Relaxed structures: P-3m1 PdTe2(0001) on Fm-3m Au(111)

7 cells of PdTe2(0001) on 13 of Au(111), with [41-50] along [3-41]; the film is strained by −2.3% and −2.3% in the plane and +3.1% along its normal. The learned potential PET-MAD placed the film on the substrate, for up to three pairs of terminations. DFT then relaxed up to 6 Å on each side of the interface, with the rest of the substrate held and the rest of the film rigid, and the same atoms of each slab alone.

The interface (65 Au, 21 Pd and 42 Te atoms), relaxed in r2SCAN+rVV10:
128
Lattice="-2.9074 10.0714 0 -7.2684 -7.5535 0 0 0 40.32" pbc="T T F"
Au -7.267 -5.878 7.35
Au -5.813 -3.36 7.35
Au -7.267 -0.842 7.35
Au -4.359 -0.842 7.35
Au -1.452 -0.842 7.35
Au -8.721 1.676 7.35
Au -5.813 1.676 7.35
Au -2.906 1.676 7.35
Au -7.267 4.194 7.35
Au -4.359 4.194 7.35
Au -1.452 4.194 7.35
Au -5.813 6.711 7.35
Au -2.906 6.711 7.35
Au -5.814 -5.04 9.778
Au -7.268 -2.522 9.778
Au -4.361 -2.522 9.778
Au -8.722 -0.004 9.778
Au -5.814 -0.004 9.778
Au -2.907 -0.004 9.778
Au -7.268 2.514 9.778
Au -4.361 2.514 9.778
Au -1.454 2.514 9.778
Au -5.814 5.032 9.778
Au -2.907 5.032 9.778
Au -4.361 7.549 9.778
Au -2.907 10.067 9.778
Au -7.268 -4.196 12.149
Au -4.361 -4.196 12.149
Au -8.722 -1.679 12.149
Au -5.815 -1.679 12.149
Au -2.907 -1.679 12.149
Au -7.268 0.839 12.149
Au -4.361 0.839 12.149
Au -1.454 0.839 12.149
Au -8.722 3.357 12.149
Au -5.815 3.357 12.149
Au -2.907 3.357 12.149
Au -4.361 5.875 12.149
Au -2.907 8.393 12.149
Au -7.268 -5.865 14.533
Au -5.815 -3.348 14.505
Au -4.357 -0.854 14.534
Au -7.258 -0.84 14.497
Au -1.438 -0.841 14.537
Au -8.701 1.682 14.517
Au -5.802 1.664 14.504
Au -2.905 1.668 14.54
Au -7.265 4.197 14.479
Au -4.346 4.195 14.484
Au -1.454 4.206 14.524
Au -5.806 6.725 14.486
Au -2.889 6.721 14.5
Au -5.808 5.036 16.825
Au -5.795 -5.041 16.884
Au -7.248 -2.525 16.888
Au -4.331 -2.533 16.925
Au -8.718 0.002 16.889
Au -5.805 0.006 16.896
Au -2.891 -0.001 16.911
Au -10.159 2.521 16.905
Au -7.259 2.542 16.899
Au -4.352 2.536 16.88
Au -1.435 2.529 16.905
Au -2.908 5.032 16.904
Au -4.355 7.547 16.899
Te -7.204 -0.86 19.34
Te -4.928 -4.096 19.397
Te -5.541 2.712 19.412
Te -3.865 6.322 19.4
Te -9.521 2.377 19.547
Te -3.244 -0.485 19.556
Te -1.594 3.056 19.564
Pd -5.759 4.998 20.841
Pd -5.172 -1.835 20.893
Pd -7.413 1.384 20.903
Pd -1.804 5.38 20.907
Pd -4.097 8.586 20.949
Pd -6.797 -5.426 20.96
Pd -3.496 1.764 20.965
Te -7.021 -3.139 22.33
Te -3.084 -2.82 22.295
Te -9.291 0.076 22.33
Te -5.382 0.432 22.332
Te -7.613 3.693 22.315
Te -3.72 4.062 22.316
Te -1.417 0.799 22.39
Te -4.921 -4.151 24.781
Te -7.205 -0.914 24.781
Te -3.26 -0.554 24.781
Te -9.49 2.323 24.781
Te -5.544 2.683 24.781
Te -1.598 3.043 24.781
Te -3.883 6.28 24.781
Pd -6.79 -5.47 26.205
Pd -5.129 -1.873 26.205
Pd -7.413 1.364 26.205
Pd -3.468 1.724 26.205
Pd -5.752 4.961 26.205
Pd -1.806 5.321 26.205
Pd -4.091 8.558 26.205
Te -6.998 -3.192 27.629
Te -3.053 -2.832 27.629
Te -9.283 0.045 27.629
Te -5.337 0.405 27.629
Te -1.391 0.765 27.629
Te -7.622 3.642 27.629
Te -3.676 4.002 27.629
Te -4.92 -4.153 30.139
Te -7.204 -0.916 30.139
Te -3.258 -0.556 30.139
Te -9.488 2.321 30.139
Te -5.543 2.681 30.139
Te -1.597 3.04 30.139
Te -3.881 6.278 30.139
Pd -6.788 -5.472 31.536
Pd -5.127 -1.875 31.536
Pd -7.411 1.362 31.536
Pd -3.465 1.722 31.536
Pd -5.75 4.959 31.536
Pd -1.804 5.319 31.536
Pd -4.088 8.556 31.536
Te -6.997 -3.194 32.965
Te -3.051 -2.834 32.965
Te -9.281 0.043 32.965
Te -5.335 0.403 32.965
Te -1.39 0.763 32.965
Te -7.62 3.64 32.965
Te -3.674 4 32.965

The strained slab of P-3m1 PdTe2(0001) alone (21 Pd and 42 Te atoms), relaxed in r2SCAN+rVV10:
63
Lattice="-2.9074 10.0714 0 -7.2684 -7.5535 0 0 0 26.88" pbc="T T F"
Te -4.927 -4.116 6.68
Te -7.211 -0.879 6.68
Te -3.265 -0.52 6.679
Te -9.495 2.358 6.681
Te -5.549 2.717 6.68
Te -1.603 3.077 6.68
Te -3.889 6.315 6.68
Pd -6.794 -5.436 8.109
Pd -5.134 -1.84 8.108
Pd -7.417 1.398 8.108
Pd -3.472 1.757 8.108
Pd -5.757 4.994 8.108
Pd -1.812 5.355 8.108
Pd -4.096 8.592 8.108
Te -7.004 -3.157 9.505
Te -3.057 -2.798 9.505
Te -9.288 0.079 9.505
Te -5.341 0.439 9.505
Te -1.396 0.799 9.505
Te -7.626 3.676 9.506
Te -3.681 4.036 9.505
Te -4.925 -4.114 12.016
Te -7.209 -0.877 12.016
Te -3.263 -0.517 12.016
Te -9.493 2.36 12.016
Te -5.548 2.72 12.016
Te -1.602 3.08 12.016
Te -3.886 6.317 12.016
Pd -6.794 -5.433 13.44
Pd -5.133 -1.836 13.44
Pd -7.417 1.401 13.44
Pd -3.471 1.761 13.44
Pd -5.756 4.998 13.44
Pd -1.81 5.358 13.44
Pd -4.094 8.595 13.44
Te -7.002 -3.155 14.865
Te -3.056 -2.795 14.865
Te -9.286 0.082 14.865
Te -5.341 0.442 14.865
Te -1.395 0.802 14.865
Te -7.625 3.679 14.865
Te -3.679 4.039 14.865
Te -4.923 -4.116 17.374
Te -7.208 -0.879 17.374
Te -3.262 -0.519 17.374
Te -9.492 2.358 17.374
Te -5.546 2.718 17.374
Te -1.601 3.077 17.374
Te -3.885 6.315 17.374
Pd -6.792 -5.435 18.772
Pd -5.13 -1.838 18.772
Pd -7.415 1.399 18.772
Pd -3.469 1.759 18.772
Pd -5.753 4.996 18.772
Pd -1.808 5.356 18.772
Pd -4.092 8.593 18.772
Te -7 -3.157 20.201
Te -3.055 -2.797 20.201
Te -9.285 0.08 20.201
Te -5.339 0.44 20.201
Te -1.393 0.8 20.201
Te -7.623 3.677 20.201
Te -3.678 4.037 20.201
